Relaxed structures from a DFT study of a single Co adatom on Co(0001) with Ni in a quarter of its top layer

They can include metastable forms and reference structures, such as a clean host or a free molecule. Learned potentials proposed many of the starting structures, and made any amorphous part.

A clean slab (Co60Ni4, net moment 113.9 μB), relaxed in r2SCAN+rVV10 with the first 32 atoms held:
64
Lattice="9.8556 0 0 4.9278 8.5352 0 0 0 21.5" pbc="T T F"
Co 0 0 2
Co 2.464 0 2
Co 4.928 0 2
Co 7.392 0 2
Co 1.232 2.134 2
Co 3.696 2.134 2
Co 6.16 2.134 2
Co 8.624 2.134 2
Co 2.464 4.268 2
Co 4.928 4.268 2
Co 7.392 4.268 2
Co 9.856 4.268 2
Co 3.696 6.401 2
Co 6.16 6.401 2
Co 8.624 6.401 2
Co 11.088 6.401 2
Co 2.464 1.423 4.003
Co 4.928 1.423 4.003
Co 7.392 1.423 4.003
Co 9.856 1.423 4.003
Co 3.696 3.556 4.003
Co 6.16 3.556 4.003
Co 8.624 3.556 4.003
Co 11.088 3.556 4.003
Co 4.928 5.69 4.003
Co 7.392 5.69 4.003
Co 9.856 5.69 4.003
Co 12.319 5.69 4.003
Co 6.16 7.824 4.003
Co 8.624 7.824 4.003
Co 11.088 7.824 4.003
Co 13.551 7.824 4.003
Co 0 0 6.056
Co 2.464 0.002 6.078
Co 4.928 0 6.056
Co 7.392 0.002 6.078
Co 1.234 2.133 6.078
Co 3.694 2.133 6.078
Co 6.162 2.133 6.078
Co 8.622 2.133 6.078
Co 2.464 4.268 6.056
Co 4.928 4.27 6.078
Co 7.392 4.268 6.056
Co 9.856 4.27 6.078
Co 3.698 6.4 6.078
Co 6.158 6.4 6.078
Co 8.626 6.4 6.078
Co 11.086 6.4 6.078
Ni 2.464 1.423 8.044
Co 4.928 1.419 7.993
Ni 7.392 1.423 8.044
Co 9.856 1.419 7.993
Co 3.693 3.558 7.993
Co 6.163 3.558 7.993
Co 8.621 3.558 7.993
Co 11.09 3.558 7.993
Ni 4.928 5.69 8.044
Co 7.392 5.687 7.993
Ni 9.856 5.69 8.044
Co 12.319 5.687 7.993
Co 6.157 7.826 7.993
Co 8.627 7.826 7.993
Co 11.085 7.826 7.993
Co 13.554 7.826 7.993

A clean slab (Co60Ni4, net moment 107.8 μB), relaxed in RPBE with the first 32 atoms held:
64
Lattice="10.0624 0 0 5.0312 8.7143 0 0 0 21.9511" pbc="T T F"
Co 0 0 2.042
Co 2.516 0 2.042
Co 5.031 0 2.042
Co 7.547 0 2.042
Co 1.258 2.179 2.042
Co 3.773 2.179 2.042
Co 6.289 2.179 2.042
Co 8.805 2.179 2.042
Co 2.516 4.357 2.042
Co 5.031 4.357 2.042
Co 7.547 4.357 2.042
Co 10.062 4.357 2.042
Co 3.773 6.536 2.042
Co 6.289 6.536 2.042
Co 8.805 6.536 2.042
Co 11.32 6.536 2.042
Co 2.516 1.452 4.087
Co 5.031 1.452 4.087
Co 7.547 1.452 4.087
Co 10.062 1.452 4.087
Co 3.773 3.631 4.087
Co 6.289 3.631 4.087
Co 8.805 3.631 4.087
Co 11.32 3.631 4.087
Co 5.031 5.809 4.087
Co 7.547 5.809 4.087
Co 10.062 5.809 4.087
Co 12.578 5.809 4.087
Co 6.289 7.988 4.087
Co 8.805 7.988 4.087
Co 11.32 7.988 4.087
Co 13.836 7.988 4.087
Co 0 0 6.154
Co 2.516 0.001 6.169
Co 5.031 0 6.154
Co 7.547 0.001 6.169
Co 1.259 2.178 6.169
Co 3.772 2.178 6.169
Co 6.29 2.178 6.169
Co 8.803 2.178 6.169
Co 2.516 4.357 6.154
Co 5.031 4.359 6.169
Co 7.547 4.357 6.154
Co 10.062 4.359 6.169
Co 3.775 6.535 6.169
Co 6.288 6.535 6.169
Co 8.806 6.535 6.169
Co 11.319 6.535 6.169
Co 5.031 1.453 8.122
Co 10.062 1.453 8.122
Co 3.774 3.631 8.122
Co 6.288 3.631 8.122
Co 8.805 3.631 8.122
Co 11.32 3.631 8.122
Co 7.547 5.81 8.122
Co 12.578 5.81 8.122
Co 6.29 7.988 8.122
Co 8.804 7.988 8.122
Co 11.321 7.988 8.122
Co 13.835 7.988 8.122
Ni 2.516 1.452 8.167
Ni 7.547 1.452 8.167
Ni 5.031 5.809 8.167
Ni 10.062 5.809 8.167
